Relaxed structures: I4/mmm La2O2Te(103) on Ia-3 Lu2O3(110)

4 cells of La2O2Te(103) on 2 of Lu2O3(110), with [3-1-1] along [1-1-1]; the film is strained by +4.7% and −4.2% in the plane and +0.4% along its normal. The learned potential PET-MAD placed the film on the substrate, for up to three pairs of terminations. DFT then relaxed up to 6 Å on each side of the interface, with the rest of the substrate held and the rest of the film rigid, and the same atoms of each slab alone.

The interface (56 La, 80 Lu, 176 O and 28 Te atoms), relaxed in r2SCAN+rVV10:
340
Lattice="8.8676 0 0 2.9559 16.721 0 0 0 51.2" pbc="T T F"
O 4.967 0.748 6.624
O 5.231 7.742 6.625
O 2.011 9.109 6.624
O 11.143 16.103 6.625
Lu 1.667 4.94 6.697
O 3.803 4.956 6.702
Lu 7.579 13.3 6.697
O 9.715 13.316 6.702
O 8.43 5.33 6.792
O 5.474 13.69 6.792
Lu 4.214 2.812 6.889
Lu 7.16 7.018 6.909
Lu 10.126 11.172 6.889
Lu 4.204 15.379 6.909
O 1.951 2.932 6.966
O 6.278 3.157 7.016
O 7.863 11.293 6.966
O 3.322 11.518 7.016
Lu 7.052 1.133 7.069
Lu 4.097 9.493 7.069
Lu 4.241 6.384 8.203
O 8.125 8.266 8.234
Lu 10.153 14.745 8.203
O 5.17 16.627 8.234
O 1.949 6.173 8.364
O 7.861 14.533 8.364
O 8.403 2.188 8.519
Lu 7.43 4.136 8.454
Lu 10.312 8.334 8.537
O 5.447 10.548 8.519
Lu 4.474 12.496 8.454
Lu 7.356 16.694 8.537
O 6.373 6.112 8.632
O 3.417 14.472 8.632
Lu 1.635 1.945 8.835
Lu 7.547 10.306 8.835
O 6.568 0.085 8.894
O 3.904 2.103 8.879
O 3.612 8.445 8.894
O 9.816 10.463 8.879
O 6.369 3.146 10.244
O 3.954 5.439 10.217
Lu 7.58 7.152 10.196
O 3.413 11.507 10.244
O 9.866 13.799 10.217
Lu 4.625 15.513 10.196
O 8.422 5.077 10.338
O 5.466 13.438 10.338
Lu 7.564 1.327 10.407
Lu 1.678 5.506 10.429
Lu 4.608 9.688 10.407
Lu 7.59 13.867 10.429
O 1.973 3.367 10.497
O 7.885 11.727 10.497
O 0.82 0.745 10.594
Lu 4.249 3.291 10.645
O 9.675 7.6 10.58
O 6.732 9.106 10.594
Lu 10.161 11.652 10.645
O 6.719 15.96 10.58
O 3.788 8.356 11.918
O 9.7 16.716 11.918
Lu 7.194 4.319 11.998
O 6.615 6.504 12.003
Lu 4.238 12.679 11.998
O 3.659 14.865 12.003
O 3.659 1.77 12.153
Lu 1.478 2.09 12.238
Lu 4.434 6.27 12.238
O 9.571 10.13 12.153
Lu 7.39 10.451 12.238
Lu 10.346 14.631 12.238
O 8.164 2.41 12.323
O 5.208 10.771 12.323
O 2.252 6.037 12.473
Lu 1.674 8.222 12.478
O 8.164 14.397 12.473
Lu 7.586 16.582 12.478
O 5.079 4.185 12.558
O 10.991 12.545 12.558
Lu 7.586 0.906 13.808
Lu 4.63 9.267 13.808
O 2.123 3.41 13.885
O 8.035 4.946 13.893
O 8.035 11.77 13.885
O 5.079 13.306 13.893
O 0.971 0.819 13.969
Lu 4.238 2.858 14.048
Lu 7.194 7.038 14.048
O 6.883 9.18 13.969
Lu 10.15 11.219 14.048
Lu 4.238 15.399 14.048
O 9.316 7.459 14.127
O 6.361 15.82 14.127
O 5.463 1.048 14.212
O 4.941 7.134 14.204
O 2.507 9.409 14.212
O 10.852 15.495 14.204
Lu 1.282 5.364 14.289
Lu 7.194 13.724 14.289
O 5.208 4.094 15.539
O 2.252 12.454 15.539
O 7.896 2.046 15.624
Lu 1.282 2.229 15.618
O 4.941 10.406 15.624
Lu 7.194 10.589 15.618
O 2.507 6.411 15.774
O 8.419 14.771 15.774
Lu 4.434 0 15.858
O 3.405 1.95 15.943
Lu 7.39 4.18 15.858
Lu 1.478 8.361 15.858
O 9.316 10.31 15.943
Lu 4.434 12.541 15.858
Lu 4.63 6.132 16.099
O 6.883 6.315 16.093
Lu 10.542 14.492 16.099
O 3.927 14.675 16.093
O 9.571 4.267 16.178
O 6.615 12.627 16.178
Lu 4.63 2.997 17.428
Lu 10.542 11.357 17.428
O 0.971 1.226 17.513
O 9.316 7.312 17.505
O 6.883 9.587 17.513
O 6.361 15.672 17.505
O 5.463 0.901 17.59
O 2.507 9.262 17.59
Lu 7.586 1.322 17.669
Lu 1.674 5.503 17.669
O 4.941 7.541 17.748
Lu 4.63 9.683 17.669
Lu 7.586 13.863 17.669
O 10.852 15.902 17.748
O 6.744 3.414 17.825
O 3.788 4.951 17.832
O 3.788 11.775 17.825
O 9.7 13.311 17.832
Lu 7.194 7.454 17.909
Lu 4.238 15.814 17.909
Lu 4.241 0.13 19.246
O 3.65 2.32 19.209
O 0.826 4.197 19.162
O 6.713 12.543 19.172
Lu 10.148 8.509 19.251
O 9.577 10.677 19.268
Lu 1.485 2.084 19.434
O 6.617 5.947 19.394
Lu 4.437 6.288 19.413
O 3.675 14.319 19.406
Lu 7.377 10.439 19.486
Lu 10.366 14.608 19.457
O 8.169 14.95 19.533
O 2.239 6.602 19.567
O 8.187 1.878 19.693
Lu 7.596 4.043 19.687
Lu 4.615 12.411 19.718
O 8.026 8.357 19.773
O 5.204 10.219 19.757
O 2.115 0.006 19.857
Lu 1.658 5.098 21.044
O 5.098 0.878 21.092
O 3.877 4.995 21.062
O 5.055 7.611 21.063
O 9.782 13.31 21.142
Lu 7.539 13.463 21.063
O 11.019 15.934 21.095
Lu 4.256 2.9 21.242
O 2.182 9.119 21.165
Lu 7.191 7.035 21.341
Lu 10.105 11.175 21.338
O 2.012 2.979 21.354
O 6.386 3.288 21.359
O 3.366 11.599 21.379
O 8.42 5.214 21.493
O 7.892 11.269 21.472
O 5.365 13.584 21.519
Lu 4.269 15.459 21.466
Lu 7.276 1.204 21.583
Lu 4.294 9.56 21.673
Lu 4.233 6.401 22.603
O 8.223 8.338 22.646
O 7.825 14.871 22.56
Lu 9.991 14.865 22.669
O 2.318 0.022 22.926
Lu 4.564 0.164 23.008
O 8.466 2.302 23.038
Lu 7.344 4.171 22.981
O 6.174 5.921 22.963
O 1.986 6.104 22.993
Lu 4.207 12.531 23
Lu 1.516 8.27 23.068
O 6.643 0.087 23.224
Lu 1.714 2.061 23.163
O 5.494 10.781 23.214
O 3.914 2.358 23.348
Lu 7.635 10.236 23.299
O 3.123 14.352 23.291
O 3.78 8.314 23.391
O 9.856 10.387 23.446
O 1.524 3.399 24.9
O 3.208 12.06 24.939
O 1.822 8.012 25.221
La 1.128 5.749 25.441
Te 8.204 13.002 25.41
O 3.533 16.324 25.474
La 3.762 3.122 25.759
La 4.234 7.668 25.796
La 10.525 10.367 25.764
La 2.565 14.287 25.76
La 5.753 15.823 25.905
La 8.947 1.697 26.041
Te 6.815 4.586 25.978
La 5.238 11.518 25.97
Te 5.807 0.46 26.147
Te 7.368 8.941 26.089
O 3.194 5.509 26.31
O 2.385 1.34 26.614
O 3.803 9.756 26.641
O 4.683 13.843 26.594
O 4.093 3.187 28.141
O 4.798 7.347 28.119
O 6.244 15.674 28.198
O 5.559 11.505 28.257
Te 9.428 4.077 28.82
La 3.64 5.404 28.828
La 7.05 6.891 28.846
Te 10.83 12.486 28.76
La 2.896 1.249 28.935
La 6.282 2.71 28.888
La 7.786 11.037 28.891
La 8.494 15.27 28.878
Te 10.129 8.304 28.958
La 4.35 9.549 28.997
La 5.101 13.758 28.986
Te 11.592 16.669 28.983
O 5.819 4.978 29.631
O 7.313 13.314 29.64
O 5.065 0.78 29.696
O 6.557 9.12 29.677
O 6.793 2.585 31.181
O 7.532 6.766 31.181
O 8.271 10.946 31.181
O 9.01 15.126 31.181
La 8.98 2.101 31.868
Te 3.224 3.471 31.92
La 9.719 6.281 31.868
Te 3.963 7.651 31.92
La 10.458 10.461 31.868
Te 4.702 11.831 31.92
La 11.197 14.642 31.868
Te 5.441 16.011 31.92
La 5.604 0.653 31.967
La 6.343 4.833 31.967
La 7.082 9.013 31.967
La 7.821 13.194 31.967
O 7.789 0.162 32.661
O 8.528 4.342 32.661
O 9.267 8.523 32.661
O 10.006 12.703 32.661
O 0.595 1.929 34.183
O 1.334 6.109 34.183
O 2.073 10.289 34.183
O 2.812 14.47 34.183
La 2.782 1.444 34.871
Te 5.894 2.814 34.922
La 3.521 5.625 34.871
Te 6.633 6.994 34.922
La 4.26 9.805 34.871
Te 7.372 11.174 34.922
La 4.999 13.985 34.871
Te 8.111 15.355 34.922
La 9.012 4.176 34.969
La 9.751 8.357 34.969
La 10.49 12.537 34.969
La 11.229 16.717 34.969
O 2.33 3.686 35.664
O 3.069 7.866 35.664
O 3.808 12.046 35.664
O 4.547 16.226 35.664
O 3.265 1.272 37.185
O 4.004 5.452 37.185
O 4.743 9.633 37.185
O 5.482 13.813 37.185
La 5.452 0.788 37.873
Te 8.564 2.157 37.925
La 6.191 4.968 37.873
Te 9.303 6.338 37.925
La 6.93 9.148 37.873
Te 10.042 10.518 37.925
La 7.669 13.328 37.873
Te 10.781 14.698 37.925
La 2.814 3.52 37.972
La 3.553 7.7 37.972
La 4.293 11.88 37.972
La 5.032 16.061 37.972
O 5 3.029 38.666
O 5.739 7.209 38.666
O 6.478 11.389 38.666
O 7.217 15.57 38.666
O 5.929 0.658 40.169
O 6.668 4.838 40.169
O 7.407 9.018 40.169
O 8.146 13.198 40.169
La 8.11 0.207 40.818
La 8.849 4.387 40.818
La 9.588 8.568 40.818
La 10.327 12.748 40.818
Te 2.368 1.508 40.942
Te 3.107 5.688 40.942
Te 3.846 9.868 40.942
Te 4.585 14.049 40.942
La 5.447 2.91 40.984
La 6.186 7.091 40.984
La 6.925 11.271 40.984
La 7.664 15.451 40.984
O 7.685 2.45 41.609
O 8.424 6.63 41.609
O 9.163 10.81 41.609
O 9.902 14.99 41.609
O 8.571 0.105 43.165
O 9.31 4.285 43.165
O 10.049 8.466 43.165
O 10.788 12.646 43.165
Te 5.067 0.839 43.9
La 8.072 2.364 43.874
La 2.584 3.902 43.915
Te 5.806 5.019 43.9
La 8.811 6.545 43.874
La 3.323 8.082 43.915
Te 6.545 9.199 43.9
La 9.55 10.725 43.874
La 4.062 12.263 43.915
Te 7.284 13.38 43.9
La 10.289 14.905 43.874
La 4.801 16.443 43.915
O 1.395 1.941 44.564
O 2.134 6.121 44.564
O 2.873 10.301 44.564
O 3.612 14.481 44.564

The strained slab of I4/mmm La2O2Te(103) alone (56 La, 56 O and 28 Te atoms), relaxed in r2SCAN+rVV10:
140
Lattice="8.8676 0 0 2.9559 16.721 0 0 0 33.6" pbc="T T F"
O 1.405 3.651 7.124
O 2.143 7.831 7.125
O 2.882 12.011 7.125
O 3.621 16.191 7.124
Te 5.867 0.601 7.805
La 9.076 1.687 7.778
La 3.593 3.238 7.831
Te 6.606 4.782 7.805
La 9.814 5.867 7.778
La 4.331 7.418 7.831
Te 7.344 8.962 7.806
La 10.553 10.049 7.779
La 5.07 11.598 7.831
Te 8.084 13.142 7.805
La 11.292 14.229 7.779
La 5.81 15.778 7.831
O 2.359 1.311 8.531
O 3.098 5.491 8.532
O 3.836 9.672 8.532
O 4.576 13.852 8.531
O 4 3.15 10.1
O 4.739 7.33 10.101
O 5.478 11.511 10.101
O 6.218 15.691 10.1
La 6.245 2.7 10.723
La 6.984 6.88 10.723
La 7.722 11.06 10.723
La 8.462 15.24 10.723
Te 9.334 4.08 10.765
Te 10.073 8.261 10.766
Te 10.812 12.441 10.766
Te 11.551 16.621 10.765
La 2.836 1.208 10.884
La 3.574 5.389 10.884
La 4.313 9.569 10.884
La 5.053 13.749 10.884
O 5.032 0.768 11.544
O 5.771 4.948 11.544
O 6.51 9.128 11.544
O 7.249 13.308 11.544
O 6.719 2.573 13.055
O 7.458 6.753 13.055
O 8.197 10.934 13.055
O 8.936 15.114 13.055
La 8.906 2.088 13.743
La 9.645 6.269 13.743
La 10.384 10.449 13.743
La 11.123 14.629 13.743
La 5.529 0.64 13.841
Te 3.15 3.458 13.794
La 6.269 4.821 13.841
Te 3.889 7.638 13.794
La 7.007 9.001 13.841
Te 4.628 11.819 13.794
La 7.746 13.181 13.841
Te 5.367 15.999 13.794
O 7.715 0.15 14.536
O 8.454 4.33 14.536
O 9.192 8.51 14.536
O 9.931 12.69 14.536
O 0.521 1.916 16.058
O 1.26 6.097 16.058
O 1.999 10.277 16.058
O 2.738 14.457 16.058
La 2.708 1.432 16.745
La 3.447 5.612 16.745
La 4.186 9.792 16.745
La 4.925 13.973 16.745
Te 5.82 2.801 16.797
La 8.938 4.164 16.844
Te 6.559 6.982 16.797
La 9.677 8.344 16.844
Te 7.298 11.162 16.797
La 10.416 12.524 16.844
Te 8.037 15.342 16.797
La 11.155 16.705 16.844
O 2.256 3.673 17.538
O 2.995 7.853 17.538
O 3.734 12.034 17.538
O 4.473 16.214 17.538
O 3.191 1.26 19.06
O 3.93 5.44 19.06
O 4.669 9.62 19.06
O 5.408 13.8 19.06
La 5.378 0.775 19.748
La 6.117 4.955 19.748
La 6.856 9.136 19.748
La 7.595 13.316 19.748
Te 8.49 2.145 19.799
La 2.74 3.507 19.846
Te 9.229 6.325 19.799
La 3.479 7.688 19.846
Te 9.968 10.505 19.799
La 4.218 11.868 19.846
Te 10.707 14.686 19.799
La 4.957 16.048 19.846
O 4.926 3.017 20.541
O 5.665 7.197 20.541
O 6.404 11.377 20.541
O 7.143 15.557 20.541
O 5.855 0.645 22.044
O 6.594 4.825 22.044
O 7.333 9.006 22.044
O 8.072 13.186 22.044
La 8.036 0.195 22.693
La 8.775 4.375 22.693
La 9.514 8.555 22.693
La 10.253 12.735 22.693
Te 2.294 1.495 22.817
Te 3.033 5.676 22.817
Te 3.771 9.856 22.817
Te 4.511 14.036 22.817
La 5.373 2.898 22.859
La 6.112 7.078 22.859
La 6.851 11.258 22.859
La 7.59 15.439 22.859
O 7.611 2.437 23.483
O 8.35 6.617 23.483
O 9.089 10.797 23.483
O 9.828 14.978 23.483
O 8.497 0.093 25.039
O 9.236 4.273 25.039
O 9.975 8.453 25.039
O 10.714 12.634 25.039
La 7.998 2.352 25.749
La 8.737 6.532 25.749
La 9.476 10.712 25.749
La 10.215 14.893 25.749
Te 4.993 0.827 25.775
La 2.51 3.89 25.79
Te 5.732 5.007 25.775
La 3.249 8.07 25.79
Te 6.471 9.187 25.775
La 3.988 12.25 25.79
Te 7.21 13.367 25.775
La 4.727 16.43 25.79
O 1.321 1.928 26.438
O 2.06 6.109 26.438
O 2.799 10.289 26.438
O 3.538 14.469 26.438

The interface (56 La, 80 Lu, 176 O and 28 Te atoms), relaxed in r2SCAN+rVV10:
340
Lattice="8.8676 0 0 2.9559 16.721 0 0 0 51.2" pbc="T T F"
O 0.826 4.126 6.582
O 6.737 12.486 6.582
O 3.718 2.289 6.666
O 9.63 10.649 6.666
Lu 4.181 0.213 6.812
O 6.438 5.718 6.804
O 2.374 6.754 6.823
Lu 10.093 8.573 6.812
O 3.482 14.079 6.804
O 8.286 15.115 6.823
Lu 1.488 2.146 6.986
Lu 4.46 6.322 7.023
Lu 7.4 10.507 6.986
Lu 10.372 14.682 7.023
O 2.187 0.006 7.206
O 8.203 1.874 7.174
Lu 7.667 4.028 7.164
O 8.099 8.367 7.206
O 5.247 10.235 7.174
Lu 4.711 12.388 7.164
Lu 1.667 5.172 8.254
Lu 7.579 13.532 8.254
O 5.08 7.588 8.536
O 10.992 15.949 8.536
O 5.077 0.771 8.593
O 3.911 5.049 8.565
Lu 7.207 7.018 8.584
O 2.121 9.131 8.593
O 9.822 13.41 8.565
Lu 4.251 15.379 8.584
Lu 4.254 2.891 8.669
Lu 10.166 11.251 8.669
O 6.369 3.281 8.832
O 8.43 5.22 8.821
O 3.413 11.641 8.832
O 5.474 13.58 8.821
Lu 7.225 1.225 8.928
O 1.996 2.998 8.864
Lu 4.269 9.585 8.928
O 7.908 11.359 8.864
O 8.15 8.261 10.184
O 5.194 16.621 10.184
O 1.968 6.208 10.262
Lu 4.228 6.411 10.311
O 7.879 14.569 10.262
Lu 10.139 14.771 10.311
O 8.433 2.232 10.457
Lu 7.402 4.191 10.528
Lu 10.34 8.357 10.543
O 5.477 10.593 10.457
Lu 4.446 12.552 10.528
Lu 7.384 16.717 10.543
O 6.359 6.129 10.604
O 3.403 14.489 10.604
Lu 1.685 1.959 10.756
O 3.935 2.155 10.763
Lu 7.597 10.319 10.756
O 9.847 10.516 10.763
O 6.63 0.071 10.868
O 3.674 8.432 10.868
Lu 7.586 7.177 12.114
Lu 4.63 15.537 12.114
O 6.361 3.132 12.19
O 3.927 5.407 12.198
O 3.405 11.492 12.19
O 9.839 13.767 12.198
O 8.419 5.082 12.275
O 5.463 13.442 12.275
Lu 7.586 1.322 12.354
O 1.985 3.361 12.433
Lu 1.674 5.503 12.354
Lu 4.63 9.683 12.354
O 7.896 11.721 12.433
Lu 7.586 13.863 12.354
O 0.832 0.77 12.518
O 9.7 7.595 12.51
O 6.744 9.131 12.518
O 6.744 15.955 12.51
Lu 4.238 3.274 12.594
Lu 10.15 11.634 12.594
O 3.788 8.356 13.844
O 9.7 16.716 13.844
Lu 7.194 4.319 13.924
O 6.615 6.504 13.929
Lu 4.238 12.679 13.924
O 3.659 14.865 13.929
O 3.659 1.77 14.079
O 9.571 10.13 14.079
Lu 1.478 2.09 14.164
O 8.164 2.41 14.249
Lu 4.434 6.27 14.164
Lu 7.39 10.451 14.164
O 5.208 10.771 14.249
Lu 10.346 14.631 14.164
O 2.252 6.037 14.399
Lu 1.674 8.222 14.404
O 8.164 14.397 14.399
Lu 7.586 16.582 14.404
O 5.079 4.185 14.484
O 10.991 12.545 14.484
Lu 7.586 0.906 15.734
Lu 4.63 9.267 15.734
O 2.123 3.41 15.81
O 8.035 4.946 15.818
O 8.035 11.77 15.81
O 5.079 13.306 15.818
O 0.971 0.819 15.895
O 6.883 9.18 15.895
Lu 4.238 2.858 15.974
Lu 7.194 7.038 15.974
Lu 10.15 11.219 15.974
Lu 4.238 15.399 15.974
O 5.463 1.048 16.138
O 4.941 7.134 16.13
O 9.316 7.459 16.053
O 2.507 9.409 16.138
O 10.852 15.495 16.13
O 6.361 15.82 16.053
Lu 1.282 5.364 16.214
Lu 7.194 13.724 16.214
O 7.896 2.046 17.549
Lu 1.282 2.229 17.544
O 5.208 4.094 17.465
O 4.941 10.406 17.549
Lu 7.194 10.589 17.544
O 2.252 12.454 17.465
O 2.507 6.411 17.699
O 8.419 14.771 17.699
Lu 4.434 0 17.784
Lu 7.39 4.18 17.784
Lu 1.478 8.361 17.784
Lu 4.434 12.541 17.784
O 3.405 1.95 17.869
O 9.316 10.31 17.869
Lu 4.63 6.132 18.024
O 6.883 6.315 18.019
Lu 10.542 14.492 18.024
O 3.927 14.675 18.019
O 9.571 4.267 18.104
O 6.615 12.627 18.104
O 0.924 1.189 19.398
Lu 4.618 3.021 19.361
O 9.314 7.327 19.44
Lu 10.566 11.352 19.355
O 6.326 15.627 19.409
O 5.44 0.895 19.52
O 2.503 9.263 19.546
O 6.884 9.581 19.46
Lu 7.542 1.327 19.559
Lu 1.69 5.518 19.567
Lu 4.636 9.673 19.588
Lu 7.619 13.835 19.579
O 3.783 4.957 19.73
O 4.965 7.531 19.674
O 3.819 11.787 19.738
O 10.838 15.898 19.688
O 6.74 3.438 19.793
O 9.742 13.312 19.784
Lu 4.189 15.806 19.802
Lu 7.179 7.434 19.853
O 0.769 4.204 21.044
Lu 4.131 0.086 21.091
O 3.539 2.225 21.066
O 9.516 10.638 21.13
O 6.846 12.486 21.067
Lu 10.108 8.455 21.186
O 3.636 14.326 21.34
Lu 1.34 2.076 21.361
O 6.653 5.936 21.392
O 2.308 6.636 21.443
O 8.227 14.997 21.429
Lu 4.476 6.261 21.497
Lu 7.331 10.403 21.459
Lu 10.363 14.617 21.47
O 8.05 1.838 21.613
O 5.192 10.193 21.646
O 8.026 8.332 21.748
Lu 4.653 12.396 21.675
O 4.99 16.717 21.73
Lu 7.539 4.035 21.778
O 3.906 4.727 22.797
Lu 1.776 5.028 22.791
Lu 7.656 13.517 22.891
Lu 10.082 11.188 23.04
O 3.271 11.492 22.964
O 4.782 0.587 23.059
Lu 3.927 2.688 23.086
O 5.129 7.652 23.064
O 9.891 13.288 23.073
Lu 4.268 15.345 23.1
Lu 6.788 1.022 23.173
O 1.824 2.939 23.209
Lu 7.198 7.058 23.242
O 5.587 13.723 23.167
O 6.22 3.114 23.333
O 1.903 9.1 23.271
Lu 4.018 9.461 23.297
O 11.072 16.006 23.29
O 8.675 5.444 23.442
O 7.84 11.381 23.443
O 7.616 8.595 24.807
O 8.096 13.909 25.078
O 6.422 1.133 25.259
O 6.728 5.63 25.291
La 7.172 11.778 25.634
La 10.48 13.474 25.621
La 5.845 3.539 25.718
La 9.783 8.808 25.734
La 9.015 4.988 25.927
Te 3.149 6.294 25.91
La 7.896 16.138 25.906
La 8.537 0.708 26.043
Te 2.784 2.125 26.116
Te 4.123 10.436 26.1
O 9.368 11.281 26.109
Te 4.709 14.829 26.115
La 6.254 7.583 26.319
O 7.929 3.027 26.632
O 10.051 15.522 26.616
O 8.576 7.093 26.85
O 11.023 13.109 28.027
O 10.3 8.98 28.115
O 8.823 0.599 28.269
O 9.557 4.76 28.296
La 9.881 11.19 28.745
Te 7.493 13.97 28.826
La 2.198 0.138 28.934
La 2.908 4.311 28.877
La 3.595 8.51 28.913
Te 6.789 9.867 28.89
La 4.373 12.686 28.875
Te 5.338 1.399 28.96
La 8.374 2.871 29.035
Te 5.995 5.626 29.004
La 10.582 15.316 28.955
La 9.126 7.016 29.064
O 1.716 2.38 29.699
O 2.465 6.58 29.704
O 3.154 10.765 29.657
O 3.912 14.892 29.693
O 2.685 0.004 31.211
O 3.424 4.185 31.211
O 4.162 8.365 31.211
O 4.902 12.545 31.211
La 5.611 3.7 31.899
La 6.349 7.88 31.899
La 7.088 12.061 31.899
La 7.827 16.241 31.899
Te 7.983 0.889 31.95
La 2.234 2.252 31.997
Te 8.722 5.07 31.95
La 2.973 6.432 31.997
Te 9.461 9.25 31.95
La 3.712 10.613 31.997
Te 10.2 13.43 31.95
La 4.451 14.793 31.997
O 4.419 1.761 32.692
O 5.158 5.941 32.692
O 5.897 10.122 32.692
O 6.636 14.302 32.692
O 6.093 3.528 34.214
O 6.832 7.708 34.214
O 7.571 11.888 34.214
O 8.31 16.069 34.214
La 8.28 3.043 34.901
La 9.019 7.224 34.901
La 9.758 11.404 34.901
La 10.497 15.584 34.901
Te 1.786 0.233 34.953
La 4.904 1.595 35
Te 2.524 4.413 34.953
La 5.643 5.776 35
Te 3.263 8.593 34.953
La 6.382 9.956 35
Te 4.003 12.774 34.953
La 7.121 14.136 35
O 7.089 1.105 35.694
O 7.828 5.285 35.694
O 8.567 9.465 35.694
O 9.306 13.645 35.694
O 8.763 2.871 37.216
O 9.502 7.052 37.216
O 10.241 11.232 37.216
O 10.98 15.412 37.216
La 2.082 2.387 37.904
La 2.821 6.567 37.904
La 3.56 10.747 37.904
La 4.299 14.928 37.904
La 7.574 0.939 38.002
Te 5.194 3.756 37.955
La 8.312 5.119 38.002
Te 5.933 7.937 37.955
La 9.051 9.299 38.002
Te 6.672 12.117 37.955
La 9.79 13.479 38.002
Te 7.411 16.297 37.955
O 0.891 0.448 38.697
O 1.63 4.628 38.697
O 2.369 8.808 38.697
O 3.108 12.989 38.697
O 2.56 2.257 40.2
O 3.299 6.437 40.2
O 4.037 10.617 40.2
O 4.777 14.798 40.2
La 4.741 1.806 40.849
La 5.48 5.986 40.849
La 6.218 10.167 40.849
La 6.957 14.347 40.849
La 1.339 0.329 41.015
Te 7.866 3.107 40.973
La 2.077 4.51 41.015
Te 8.605 7.287 40.973
La 2.816 8.69 41.015
Te 9.344 11.467 40.973
La 3.555 12.87 41.015
Te 10.083 15.648 40.973
O 4.316 4.049 41.639
O 5.055 8.229 41.639
O 5.794 12.409 41.639
O 6.533 16.589 41.639
O 5.201 1.704 43.195
O 5.94 5.885 43.195
O 6.679 10.065 43.195
O 7.418 14.245 43.195
La 7.343 1.321 43.946
Te 1.698 2.438 43.931
La 4.702 3.963 43.905
La 8.082 5.501 43.946
Te 2.437 6.618 43.931
La 5.441 8.144 43.905
La 8.821 9.682 43.946
Te 3.176 10.799 43.931
La 6.18 12.324 43.905
La 9.56 13.862 43.946
Te 3.915 14.979 43.931
La 6.919 16.504 43.905
O 6.893 3.54 44.594
O 7.632 7.72 44.594
O 8.371 11.9 44.594
O 9.11 16.081 44.594
